Relaxed structures: Fm-3m NdTe(100) on Fm-3m SrSe(100)

5 cells of NdTe(100) on 5 of SrSe(100), with [03-1] along [01-3]; the film is strained by −1.4% and −1.4% in the plane and +0.5% along its normal. The learned potential PET-MAD placed the film on the substrate, for up to three pairs of terminations. DFT then relaxed up to 6 Å on each side of the interface, with the rest of the substrate held and the rest of the film rigid, and the same atoms of each slab alone.

The interface (20 Nd, 30 Se, 30 Sr and 20 Te atoms), relaxed in r2SCAN+rVV10:
100
Lattice="4.4203 8.8405 0 -8.8405 4.4203 0 0 0 43.2" pbc="T T F"
Se 0.001 0.004 7.024
Se -4.42 4.425 7.024
Se 0.001 4.425 7.024
Se -4.42 8.845 7.024
Se 0.001 8.845 7.024
Sr -2.209 2.214 7.105
Sr -6.629 6.634 7.105
Sr -2.209 6.634 7.105
Sr 2.212 6.634 7.105
Sr -2.209 11.054 7.105
Sr -8.835 4.425 10.143
Sr -4.415 4.425 10.143
Sr 0.005 4.425 10.143
Sr -4.415 8.845 10.143
Sr 0.005 8.845 10.143
Se -2.21 2.214 10.168
Se -6.63 6.634 10.168
Se -2.21 6.634 10.168
Se 2.211 6.634 10.168
Se -2.21 11.054 10.168
Se 0 0 13.279
Sr -2.21 2.21 13.279
Se -4.42 4.42 13.279
Se 0 4.42 13.279
Sr -6.63 6.63 13.279
Sr -2.21 6.63 13.279
Sr 2.21 6.63 13.279
Se -4.42 8.841 13.279
Se 0 8.841 13.279
Sr -2.21 11.051 13.279
Sr 0 0 16.404
Se -2.21 2.21 16.404
Sr -4.42 4.42 16.404
Sr 0 4.42 16.404
Se -6.63 6.63 16.404
Se -2.21 6.63 16.404
Se 2.21 6.63 16.404
Sr -4.42 8.841 16.404
Sr 0 8.841 16.404
Se -2.21 11.051 16.404
Sr -2.207 2.211 19.529
Se -4.454 4.402 19.538
Se 0.006 4.404 19.488
Sr -6.624 6.647 19.55
Sr -2.208 6.619 19.499
Sr 2.189 6.628 19.524
Se -4.417 8.855 19.537
Se -0.009 8.858 19.517
Sr -2.21 11.03 19.55
Se -4.396 13.246 19.558
Se -2.199 6.585 22.517
Se -2.189 2.218 22.623
Sr -4.44 4.441 22.61
Sr -0.017 4.409 22.587
Se 2.138 6.641 22.605
Sr -4.405 8.826 22.63
Sr 0.014 8.836 22.612
Sr -4.43 13.224 22.609
Se -6.598 6.685 22.725
Se -2.215 10.982 22.903
Te -0.049 3.791 26.009
Te -6.205 4.683 26.019
Te -2.698 7.329 26.05
Te 0.865 9.942 26.007
Te -5.313 10.864 26.022
Nd -2.224 10.454 26.186
Nd 0.437 6.864 26.449
Nd -5.813 7.744 26.406
Nd -3.111 4.206 26.516
Nd -0.476 0.711 26.555
Nd -0.028 3.783 29.216
Nd -6.211 4.672 29.201
Nd -2.679 7.307 29.225
Nd 0.867 9.968 29.205
Nd -5.342 10.855 29.205
Te -2.237 10.411 29.445
Te -5.774 7.763 29.538
Te -0.46 0.684 29.607
Te -3.124 4.217 29.589
Te 0.412 6.876 29.557
Te -0.026 3.779 32.535
Te -6.215 4.663 32.535
Te -2.678 7.315 32.535
Te 0.858 9.967 32.535
Te -5.331 10.851 32.535
Nd -0.468 0.685 32.753
Nd -3.12 4.221 32.753
Nd 0.416 6.873 32.753
Nd -5.772 7.757 32.753
Nd -2.236 10.409 32.753
Nd -0.029 3.787 35.64
Nd -6.218 4.671 35.64
Nd -2.681 7.323 35.64
Nd 0.855 9.976 35.64
Nd -5.333 10.86 35.64
Te -0.471 0.692 36.137
Te -3.123 4.228 36.137
Te 0.413 6.88 36.137
Te -5.775 7.764 36.137
Te -2.239 10.416 36.137

The strained slab of Fm-3m NdTe(100) alone (20 Nd and 20 Te atoms), relaxed in r2SCAN+rVV10:
40
Lattice="4.4203 8.8405 0 -8.8405 4.4203 0 0 0 24" pbc="T T F"
Te -0.025 3.779 6.837
Te -6.213 4.663 6.838
Te -2.677 7.315 6.839
Te 0.859 9.967 6.838
Te -5.329 10.851 6.838
Nd -0.467 0.685 7.488
Nd -3.119 4.22 7.488
Nd 0.417 6.873 7.488
Nd -5.772 7.757 7.488
Nd -2.235 10.409 7.488
Nd -0.025 3.776 10.059
Nd -6.213 4.661 10.061
Nd -2.677 7.313 10.062
Nd 0.859 9.965 10.061
Nd -5.329 10.849 10.061
Te -0.467 0.683 10.577
Te -3.119 4.218 10.577
Te 0.417 6.871 10.577
Te -5.771 7.755 10.577
Te -2.235 10.407 10.577
Te -0.028 3.773 13.532
Te -6.216 4.657 13.532
Te -2.68 7.309 13.532
Te 0.856 9.961 13.532
Te -5.332 10.845 13.532
Nd -0.47 0.679 13.75
Nd -3.122 4.215 13.75
Nd 0.415 6.867 13.75
Nd -5.774 7.751 13.75
Nd -2.238 10.403 13.75
Nd -0.031 3.781 16.636
Nd -6.219 4.665 16.636
Nd -2.683 7.317 16.636
Nd 0.854 9.97 16.636
Nd -5.335 10.854 16.636
Te -0.472 0.686 17.133
Te -3.125 4.222 17.133
Te 0.412 6.874 17.133
Te -5.777 7.758 17.133
Te -2.241 10.411 17.133
